Relaxed structures from a DFT study of these cases:
- an O vacancy with added N near the interface of amorphous HfO2 on amorphous In2O3
- an O vacancy near the interface of amorphous HfO2 on amorphous In2O3

They can include metastable forms and reference structures, such as a clean host or a free molecule. Learned potentials proposed many of the starting structures, and made any amorphous part.

A periodic cell (Hf40In52NO157, charge -1), relaxed in HSE06:
250
Lattice="11 0 0 0 11 0 0 0 26.2338" pbc="T T T"
O 10.882 9.497 0.026
Hf 7.724 8.117 0.249
Hf 5.518 5.545 0.321
O 9.52 7.176 0.308
O 5.784 9.479 0.28
O 10.978 4.535 0.404
O 3.821 6.486 0.517
In 9.826 0.23 0.647
O 1.041 0.868 0.562
O 7.734 0.829 0.73
In 1.758 5.685 0.663
O 2.704 3.684 0.991
O 2.741 9.744 1.096
In 5.721 0.375 1.39
In 0.751 2.897 1.415
In 4.221 8.333 1.377
O 3.783 1.317 1.605
O 6.448 7.167 1.595
O 8.649 9.341 1.694
O 9.888 1.959 1.922
In 10.742 8.361 1.922
In 7.946 2.901 2.031
O 5.567 4.652 2.093
O 1.522 7.28 2.085
In 2.104 0.197 2.454
O 6.125 2.058 2.601
In 4.202 3.127 2.695
O 8.32 4.815 2.836
O 1.022 4.788 2.877
O 0.234 10.183 3.081
O 5.629 10.272 3.242
O 1.344 1.994 3.287
In 6.611 5.957 3.388
O 4.183 7.663 3.362
In 7.471 9.315 3.361
In 10.163 5.333 3.583
O 10.12 7.436 3.73
In 2.353 6.532 3.82
In 10.261 1.513 3.965
O 8.245 2.169 4.115
O 3.478 4.611 4.151
O 7.261 7.621 4.396
O 2.676 10.671 4.517
In 6.331 1.087 4.574
O 4.356 2.155 4.638
In 1.598 3.653 4.656
O 10.465 3.482 4.78
In 4.211 9.179 4.814
O 7.925 10.594 4.898
In 0.825 9.692 5.076
O 2.233 8.116 5.308
O 6.439 5.125 5.357
In 8.338 3.644 5.628
O 9.267 5.529 5.64
O 1.313 5.629 5.591
In 9.043 7.555 5.572
O 10.693 0.517 5.7
In 4.783 3.901 5.807
O 5.098 10.85 6.092
In 3.236 0.978 6.17
O 6.679 2.526 6.201
O 1.79 2.559 6.423
O 10.391 8.951 6.454
O 4.665 8.135 6.582
In 8.965 10.559 6.665
In 10.8 4.991 7.006
In 6.064 6.568 7.024
In 2.633 6.806 7.013
O 7.699 7.992 7.069
O 4.256 5.443 7.188
O 4.217 2.546 7.399
O 9.633 3.223 7.483
In 0.36 1.578 7.582
O 1.933 10.905 7.633
In 5.675 9.573 7.84
In 6.037 1.599 7.889
O 7.393 10.919 8.026
O 1.605 5.013 8.169
O 10.068 6.436 8.337
O 10.079 0.165 8.368
O 7.285 5.309 8.538
O 1.649 7.719 8.577
In 0.344 9.332 8.576
In 2.886 3.506 8.659
O 4.761 0.229 8.918
In 8.254 7.304 9.02
O 6.035 7.888 8.981
O 1.455 2.112 9.403
In 8.663 3.674 9.401
O 6.659 2.606 9.581
O 9.521 8.944 9.631
In 2.772 0.038 9.721
In 0.68 6.07 9.71
In 8.619 10.914 9.993
In 5.963 4.821 10.084
O 4.09 4.011 10.2
O 10.439 4.411 10.154
O 1.038 10.125 10.449
O 9.256 1.923 10.649
O 3.632 9.178 10.624
In 5.572 1.109 10.847
O 6.662 10.275 10.817
In 5.52 8.349 11.006
In 0.278 2.764 11.093
O 7.904 7.481 11.106
O 3.586 1.184 11.327
O 7.7 4.46 11.364
O 0.508 7.246 11.41
N 5.396 6.268 11.548
O 1.694 4.861 11.551
In 9.7 8.344 11.749
In 1.964 8.767 11.763
In 3.678 5.187 12.021
O 9.014 10.33 12.046
O 6.721 1.381 12.514
In 8.251 2.799 12.484
In 7.355 6.189 12.637
O 0.933 1.587 12.77
O 10.246 3.691 12.903
In 0.129 5.555 12.86
In 3.003 2.135 13.076
In 7.122 10.406 13.106
O 4.47 3.559 13.176
O 5.83 8.794 13.167
O 9.431 6.867 13.332
O 0.241 9.078 13.303
O 3.085 8.761 13.54
In 10.286 10.894 13.559
O 9.23 1.619 14.021
O 1.644 3.871 14.228
O 3.923 5.961 14.173
O 7.214 3.564 14.308
O 3.616 0.856 14.575
Hf 0.148 2.632 14.581
O 6.487 6.164 14.551
O 8.827 9.399 14.619
O 0.697 6.349 14.722
Hf 4.634 7.963 14.657
In 2.234 10.253 14.733
Hf 5.362 4.296 14.844
O 6.883 0.332 15.132
Hf 10.416 7.977 15.083
O 0.544 0.499 15.154
Hf 2.381 5.466 15.501
Hf 7.931 2.172 15.636
O 9.712 3.581 15.697
O 1.175 8.754 15.73
O 6.269 8.451 15.825
O 3.591 3.836 15.967
O 3.86 9.664 16.046
Hf 4.908 0.54 16.178
O 9.15 6.467 16.216
O 5.888 2.537 16.299
O 3.359 7.125 16.309
Hf 7.136 6.809 16.484
Hf 8.06 10.005 16.455
O 9.153 0.754 16.573
O 0.925 2.423 16.599
O 5.736 5.295 16.725
O 9.981 9.204 16.869
Hf 9.388 4.694 17.29
Hf 0.12 0.754 17.378
O 1.735 5.026 17.377
Hf 2.307 8.483 17.355
O 8.049 3.181 17.502
O 6.247 10.674 17.473
O 3.652 1.102 17.615
Hf 2.582 3.1 17.648
O 7.797 8.318 17.798
O 1.485 10.358 17.895
Hf 6.25 3.92 18.02
O 0.681 7.452 18.141
O 7.649 5.568 18.272
O 4.413 3.37 18.578
O 10.611 4.419 18.788
Hf 9.932 8.573 18.819
O 8.496 10.328 18.811
O 10.1 1.514 19.032
O 1.513 1.641 18.951
Hf 6.581 9.636 19.119
O 3.189 9.01 19.183
Hf 2.923 0.111 19.366
Hf 1.213 5.796 19.359
O 5.832 7.808 19.403
O 2.141 3.862 19.637
O 3.143 6.256 19.58
O 9.056 7.157 19.915
O 4.973 10.681 19.92
Hf 0.249 2.892 20.123
O 6.135 4.421 20.099
Hf 7.146 6.362 20.229
O 10.5 9.857 20.262
Hf 8.967 0.542 20.421
Hf 4.1 3.611 20.536
Hf 4.02 7.647 20.524
O 7.222 1.751 20.608
O 0.496 7.387 20.652
O 3.667 1.649 20.803
O 7.203 10.195 21.056
O 0.29 4.87 21.178
O 1.936 10.697 21.219
O 9.613 2.419 21.336
O 8.431 5.092 21.303
Hf 5.646 0.721 21.54
O 5.475 6.621 21.522
Hf 0.847 9.051 21.748
Hf 7.441 3.449 21.838
Hf 9.911 6.49 21.847
O 1.108 2.427 21.987
O 3.213 4.678 21.973
O 7.806 7.542 22.017
O 5.384 2.8 22.149
O 2.779 8.029 22.066
O 9.338 0.068 22.377
O 10.012 8.472 22.655
O 4.271 10.892 22.739
Hf 2.505 1.038 22.803
Hf 8.049 9.514 22.892
Hf 1.335 4.41 23.002
O 6.455 4.751 23.195
O 0.673 6.421 23.183
Hf 10.251 1.731 23.275
Hf 6.472 6.777 23.391
O 6.793 0.272 23.518
O 8.231 2.72 23.5
Hf 4.435 4.376 23.627
O 6.151 8.806 23.637
O 0.849 0.547 23.818
O 3.011 2.793 23.812
O 9.257 6.222 23.927
O 1.137 8.985 23.851
O 10.779 3.596 23.991
O 4.565 6.412 24.01
Hf 2.602 7.272 24.042
O 2.516 5.19 24.469
Hf 5.028 10.277 24.555
Hf 10.462 7.831 24.712
O 8.568 8.965 24.805
O 3.164 0.44 24.869
O 3.49 8.912 24.93
O 9.388 1.067 25.014
Hf 7.461 1.716 25.101
In 9.428 4.658 25.296
O 6.897 6.54 25.415
O 4.979 3.892 25.525
Hf 1.759 10.139 25.527
O 5.501 1.119 25.577
O 1.235 7.267 25.612
In 3.562 2.252 25.884
O 7.898 3.515 26.157

A periodic cell (Hf40In52NO157, charge -1), relaxed in HSE06:
250
Lattice="11 0 0 0 11 0 0 0 26.2338" pbc="T T T"
O 10.877 9.496 0.028
Hf 7.72 8.121 0.243
O 9.521 7.163 0.295
O 5.793 9.464 0.287
O 0.001 4.543 0.401
Hf 5.557 5.521 0.351
O 3.862 6.469 0.533
In 9.837 0.234 0.635
O 1.052 0.853 0.572
In 1.788 5.685 0.597
O 7.742 0.84 0.736
O 2.719 3.675 0.994
O 2.75 9.71 1.104
In 5.736 0.355 1.399
In 0.766 2.904 1.429
In 4.246 8.317 1.393
O 3.789 1.289 1.607
O 6.496 7.143 1.628
O 8.65 9.324 1.698
O 9.905 1.96 1.91
In 10.727 8.325 1.916
In 7.952 2.87 2.042
O 5.579 4.626 2.121
O 1.503 7.232 2.08
In 2.113 0.165 2.454
O 6.126 2.036 2.616
In 4.207 3.086 2.699
O 1.02 4.748 2.892
O 8.32 4.756 2.918
O 0.225 10.156 3.071
O 5.656 10.226 3.239
O 1.362 1.958 3.292
In 6.607 5.91 3.432
O 4.194 7.604 3.368
In 7.484 9.228 3.366
In 10.175 5.32 3.626
O 10.074 7.425 3.749
In 2.357 6.465 3.797
In 10.281 1.46 3.939
O 8.251 2.064 4.106
O 3.495 4.529 4.165
O 7.224 7.571 4.454
O 2.675 10.585 4.503
In 6.349 0.987 4.567
O 4.373 2.039 4.636
In 1.586 3.619 4.662
O 10.449 3.426 4.763
In 4.214 9.076 4.862
O 7.914 10.489 4.934
In 0.802 9.608 5.046
O 2.235 8.057 5.293
O 6.449 5.013 5.394
In 8.329 3.571 5.591
O 1.284 5.59 5.567
In 8.993 7.5 5.636
O 10.706 0.47 5.683
O 9.26 5.474 5.676
In 4.816 3.753 5.8
In 3.222 0.893 6.123
O 5.089 10.701 6.135
O 6.698 2.393 6.224
O 1.825 2.542 6.42
O 10.368 8.898 6.446
O 4.644 7.94 6.62
In 8.996 10.535 6.667
In 10.783 4.948 7.049
In 2.639 6.737 6.99
O 4.203 5.234 7.2
In 6.039 6.358 7.157
O 7.628 7.866 7.158
O 4.224 2.364 7.42
O 9.645 3.11 7.419
In 0.347 1.57 7.532
O 1.902 10.898 7.585
In 6.011 1.397 7.881
In 5.726 9.355 7.873
O 1.612 5.03 8.13
O 7.404 10.773 8.051
O 10.112 6.46 8.321
O 10.132 0.101 8.374
In 2.976 3.59 8.538
O 1.688 7.695 8.545
O 7.298 5.139 8.56
In 0.382 9.271 8.584
O 4.716 10.973 8.968
In 8.292 7.168 9.068
O 5.969 7.678 9.072
O 1.532 2.132 9.356
In 8.72 3.478 9.353
In 2.679 0.318 9.58
O 6.651 2.365 9.602
In 0.737 6.059 9.722
O 9.585 8.881 9.674
O 10.529 4.305 9.885
In 8.631 10.789 9.997
O 4.074 4.051 10.163
In 6.067 4.524 10.194
O 1.37 9.97 10.418
O 9.353 1.772 10.627
In 5.623 0.781 10.834
O 6.694 9.979 10.809
In 0.381 2.89 11.088
O 8.004 7.294 11.136
O 3.514 7.437 11.213
In 5.664 7.92 11.167
O 3.647 1.007 11.329
O 7.936 4.232 11.254
O 0.454 7.153 11.442
O 1.68 4.757 11.53
N 5.737 5.87 11.76
In 9.703 8.267 11.805
In 3.693 5.384 11.899
In 1.99 8.602 11.863
O 9.037 10.275 12.072
In 8.284 2.582 12.413
O 6.751 1.169 12.479
O 1.007 1.615 12.74
In 7.64 5.874 12.705
O 10.263 3.676 12.845
In 3.104 2.118 12.983
In 0.236 5.518 12.963
O 4.355 3.667 13.18
O 5.794 8.724 13.194
In 7.189 10.247 13.212
In 10.486 0.012 13.327
O 0.201 9.075 13.286
O 9.501 6.79 13.405
O 3.083 9.073 13.568
O 9.276 1.586 14.003
O 7.166 3.463 14.142
O 4.024 6.095 14.244
O 1.517 4.04 14.291
O 3.646 0.988 14.613
Hf 0.126 2.685 14.599
O 6.816 5.991 14.638
O 0.805 6.517 14.718
Hf 4.508 8.117 14.725
O 8.732 9.3 14.695
Hf 5.383 4.371 14.777
In 2.232 10.428 14.846
O 6.89 0.37 15.148
O 0.508 0.569 15.123
Hf 10.432 8.038 15.113
Hf 2.425 5.54 15.532
Hf 7.921 2.237 15.593
O 9.67 3.658 15.639
O 1.165 8.869 15.752
O 6.15 8.415 15.858
O 3.579 3.889 15.956
O 3.848 9.775 16.099
Hf 4.924 0.639 16.2
O 5.892 2.619 16.266
O 9.258 6.566 16.306
O 3.307 7.231 16.352
Hf 7.147 6.844 16.45
Hf 8.082 10.104 16.482
O 9.127 0.864 16.583
O 0.881 2.458 16.613
O 5.683 5.378 16.715
O 10.046 9.444 16.929
Hf 9.396 4.754 17.282
Hf 0.071 0.771 17.392
O 1.72 5.085 17.382
Hf 2.25 8.554 17.402
O 8.025 3.264 17.451
O 6.245 10.725 17.477
O 3.658 1.188 17.633
Hf 2.563 3.152 17.639
O 7.843 8.401 17.768
O 1.519 10.448 17.895
Hf 6.223 4.001 17.985
O 7.643 5.626 18.25
O 0.642 7.517 18.162
O 4.392 3.448 18.57
O 10.598 4.458 18.795
Hf 9.888 8.633 18.804
O 8.464 10.405 18.835
O 10.088 1.55 19.049
O 1.501 1.696 18.964
Hf 6.568 9.687 19.121
O 3.173 9.069 19.211
Hf 2.92 0.178 19.372
Hf 1.196 5.839 19.371
O 5.84 7.851 19.392
O 2.128 3.914 19.642
O 3.126 6.306 19.581
O 9.045 7.197 19.919
O 4.971 10.739 19.917
Hf 0.243 2.932 20.13
O 6.134 4.462 20.086
Hf 7.143 6.397 20.219
O 10.486 9.886 20.259
Hf 8.952 0.589 20.443
Hf 4.092 3.663 20.531
Hf 4.019 7.691 20.517
O 7.216 1.789 20.627
O 0.499 7.409 20.677
O 3.665 1.701 20.807
O 7.185 10.23 21.073
O 0.28 4.902 21.191
O 1.924 10.747 21.223
O 8.423 5.128 21.303
O 9.605 2.458 21.35
Hf 5.636 0.766 21.545
O 5.473 6.657 21.51
Hf 0.839 9.091 21.74
Hf 7.436 3.489 21.846
Hf 9.901 6.524 21.848
O 1.101 2.465 22
O 3.201 4.71 21.988
O 7.8 7.574 22.026
O 2.779 8.071 22.057
O 5.377 2.845 22.154
O 9.334 0.098 22.39
O 10.009 8.504 22.658
O 4.268 10.927 22.745
Hf 2.491 1.066 22.814
Hf 8.045 9.542 22.897
Hf 1.324 4.439 23.013
O 6.448 4.783 23.203
O 0.669 6.449 23.2
Hf 10.246 1.766 23.284
Hf 6.455 6.806 23.383
O 6.79 0.302 23.535
O 8.217 2.751 23.511
Hf 4.43 4.397 23.634
O 6.149 8.834 23.643
O 0.838 0.583 23.827
O 3.011 2.814 23.827
O 1.138 9.019 23.84
O 9.257 6.246 23.928
O 10.768 3.63 24.001
O 4.543 6.439 23.975
Hf 2.602 7.303 24.019
O 2.503 5.215 24.499
Hf 5.025 10.299 24.554
Hf 10.467 7.852 24.704
O 8.57 8.984 24.812
O 3.156 0.446 24.878
O 3.498 8.925 24.92
O 9.383 1.101 25.022
Hf 7.457 1.741 25.107
In 9.428 4.697 25.32
O 6.878 6.558 25.414
O 4.988 3.9 25.528
Hf 1.765 10.127 25.541
O 5.501 1.125 25.596
O 1.257 7.323 25.612
In 3.569 2.251 25.889
O 7.888 3.55 26.18

A periodic cell (Hf40In52O158), relaxed in r2SCAN:
250
Lattice="11 0 0 0 11 0 0 0 26.2338" pbc="T T T"
O 9.516 7.145 0.235
Hf 7.708 8.15 0.195
O 5.834 9.471 0.237
Hf 5.628 5.456 0.307
O 10.986 4.568 0.373
In 1.823 5.673 0.485
O 3.926 6.425 0.477
In 9.816 0.237 0.642
O 1.037 0.812 0.577
O 7.701 0.898 0.737
O 2.688 3.667 0.975
O 2.774 9.64 1.121
In 5.7 0.334 1.394
In 0.723 2.905 1.425
In 4.322 8.266 1.378
O 3.742 1.253 1.579
O 6.508 7.158 1.593
O 8.658 9.358 1.627
O 9.873 1.984 1.918
In 10.724 8.296 1.864
In 7.888 2.853 2.032
O 1.494 7.163 2.029
O 5.569 4.586 2.082
In 2.097 0.12 2.466
O 6.061 2.001 2.649
In 4.171 3.047 2.67
O 0.921 4.66 2.892
O 0.179 10.132 3.048
O 8.16 4.672 3.147
O 5.598 10.134 3.208
O 1.299 1.895 3.309
In 7.507 9.211 3.319
O 4.297 7.412 3.362
In 6.296 6.016 3.453
In 10.105 5.338 3.596
In 2.352 6.371 3.728
O 9.99 7.452 3.701
In 10.23 1.404 3.977
O 8.2 1.955 4.07
O 3.463 4.479 4.113
O 7.098 7.611 4.474
O 2.643 10.506 4.509
In 6.294 0.913 4.588
O 4.274 1.963 4.636
In 1.563 3.538 4.63
In 4.226 8.998 4.828
O 10.382 3.388 4.893
In 0.743 9.502 5.012
O 7.88 10.419 4.952
O 2.232 7.982 5.197
In 8.095 3.683 5.287
O 6.297 5.049 5.393
O 1.24 5.538 5.499
O 9.177 5.486 5.637
In 8.876 7.503 5.613
O 10.668 0.394 5.75
In 4.739 3.665 5.797
In 3.155 0.832 6.129
O 6.62 2.42 6.203
O 5.067 10.671 6.163
O 1.787 2.542 6.461
O 10.353 8.787 6.506
O 4.577 7.885 6.656
In 8.963 10.444 6.703
In 10.737 4.708 6.822
In 2.536 6.673 6.906
O 4.032 5.15 7.129
In 5.903 6.282 7.197
O 7.56 7.864 7.211
O 4.158 2.294 7.509
In 0.275 1.505 7.578
O 1.839 10.873 7.638
O 9.762 3.01 7.685
In 5.966 1.35 7.886
In 5.698 9.317 7.851
O 7.389 10.782 8.08
O 1.374 5.015 8.154
In 2.842 3.63 8.435
O 9.69 5.818 8.394
O 1.648 7.663 8.48
In 0.468 9.323 8.584
O 10.071 10.93 8.551
O 7.075 5.1 8.66
In 8.128 7.089 9.113
O 4.694 10.872 9.066
O 5.968 7.69 9.178
O 1.474 2.13 9.359
In 8.986 3.985 9.402
In 2.694 0.349 9.604
In 0.441 6.289 9.568
O 6.506 2.176 9.735
O 10.019 8.103 9.79
O 4.019 4.565 9.895
In 8.502 0.171 10
In 5.972 4.154 10.19
O 1.466 9.893 10.443
O 9.359 2.04 10.595
O 10.63 4.65 10.63
O 6.786 10.121 10.828
In 5.487 0.766 10.996
In 0.389 2.723 11.106
In 5.851 8.267 11.198
O 7.781 4.352 11.285
O 7.739 7.226 11.337
O 3.53 1.134 11.395
O 3.954 7.512 11.436
O 1.373 6.65 11.514
In 3.364 5.556 11.617
In 9.599 8.281 11.798
O 2.06 3.937 11.863
In 2.142 8.586 11.884
O 9.1 10.33 11.962
In 8.333 2.644 12.432
O 5.223 4.521 12.42
O 6.802 1.256 12.515
O 0.858 1.473 12.815
In 0.369 5.292 12.813
In 7.885 5.705 12.925
In 2.89 2.346 13.026
O 10.196 3.623 13.014
O 0.214 8.919 13.125
O 4.806 3.316 13.171
O 9.681 6.728 13.244
O 5.869 8.925 13.235
In 7.318 10.399 13.319
In 10.473 10.892 13.432
O 3.131 9.091 13.614
O 9.213 1.528 14.044
O 7.371 3.803 14.182
O 3.999 6.055 14.159
O 1.562 3.89 14.377
O 6.653 6.332 14.468
O 3.644 1.137 14.593
O 0.86 6.4 14.6
Hf 0.096 2.595 14.684
Hf 4.609 8.122 14.697
O 8.919 9.394 14.719
Hf 5.424 4.543 14.758
In 2.292 10.514 14.855
Hf 10.561 7.905 14.961
O 6.942 0.437 15.189
O 0.49 0.509 15.199
Hf 2.462 5.529 15.515
Hf 7.952 2.326 15.614
O 9.704 3.671 15.701
O 1.149 8.848 15.672
O 3.665 3.935 15.898
O 6.188 8.529 15.902
O 9.278 6.577 16.144
O 3.912 9.828 16.052
Hf 4.963 0.708 16.168
O 5.949 2.706 16.206
O 3.364 7.255 16.287
Hf 7.227 6.976 16.435
O 9.142 1.013 16.627
O 0.912 2.436 16.64
O 5.793 5.467 16.626
Hf 8.184 10.223 16.56
O 10.179 9.763 17.141
Hf 9.41 4.805 17.295
Hf 2.29 8.575 17.345
O 1.763 5.103 17.359
Hf 0.091 0.732 17.467
O 8.047 3.319 17.507
O 6.28 10.799 17.483
O 3.731 1.261 17.626
Hf 2.582 3.143 17.627
O 8.003 8.453 17.705
O 1.685 10.493 17.779
Hf 6.25 4.087 17.962
O 0.676 7.532 18.087
O 7.68 5.725 18.21
O 4.411 3.559 18.516
O 10.624 4.504 18.778
Hf 10.004 8.68 18.859
O 8.434 10.473 18.87
O 1.516 1.677 18.981
O 10.091 1.6 19.076
Hf 6.567 9.736 19.123
O 3.19 9.059 19.159
Hf 1.234 5.862 19.344
O 5.88 7.87 19.303
Hf 2.962 0.189 19.351
O 2.138 3.917 19.604
O 3.173 6.288 19.568
O 9.056 7.26 19.91
O 4.97 10.737 19.92
Hf 0.254 2.962 20.129
O 6.17 4.513 20.05
Hf 7.168 6.448 20.205
O 10.547 9.984 20.256
Hf 8.928 0.665 20.453
Hf 4.114 3.715 20.495
Hf 4.05 7.713 20.475
O 7.203 1.842 20.605
O 0.504 7.489 20.587
O 3.714 1.75 20.74
O 7.164 10.274 21.08
O 0.313 4.959 21.157
O 1.977 10.774 21.194
O 8.457 5.171 21.27
O 9.583 2.547 21.36
Hf 5.626 0.818 21.544
O 5.5 6.704 21.467
Hf 0.883 9.135 21.725
Hf 7.47 3.533 21.829
Hf 9.916 6.572 21.819
O 1.106 2.502 21.973
O 3.204 4.738 21.959
O 7.81 7.624 21.996
O 2.806 8.097 22.007
O 5.382 2.9 22.142
O 9.313 0.163 22.388
O 10.03 8.565 22.619
O 4.26 10.972 22.732
Hf 2.461 1.085 22.818
Hf 8.048 9.589 22.88
Hf 1.326 4.473 22.994
O 6.47 4.828 23.169
O 0.691 6.507 23.155
Hf 10.222 1.824 23.301
Hf 6.473 6.845 23.359
O 6.786 0.359 23.53
O 8.198 2.816 23.527
Hf 4.452 4.41 23.591
O 6.153 8.87 23.618
O 0.797 0.629 23.797
O 3.002 2.836 23.798
O 1.183 9.071 23.801
O 9.259 6.303 23.869
O 4.551 6.458 23.906
O 10.756 3.7 23.976
Hf 2.634 7.334 23.976
O 2.5 5.245 24.491
Hf 5.024 10.325 24.534
Hf 10.481 7.899 24.661
O 8.581 9.024 24.783
O 3.116 0.433 24.862
O 3.538 8.919 24.908
O 9.355 1.167 25.041
Hf 7.415 1.794 25.105
In 9.39 4.786 25.323
O 6.907 6.565 25.373
O 4.987 3.878 25.474
O 5.467 1.139 25.588
O 1.289 7.392 25.577
Hf 1.786 10.08 25.578
In 3.531 2.247 25.864
O 7.798 3.656 26.195
O 10.865 9.491 26.215
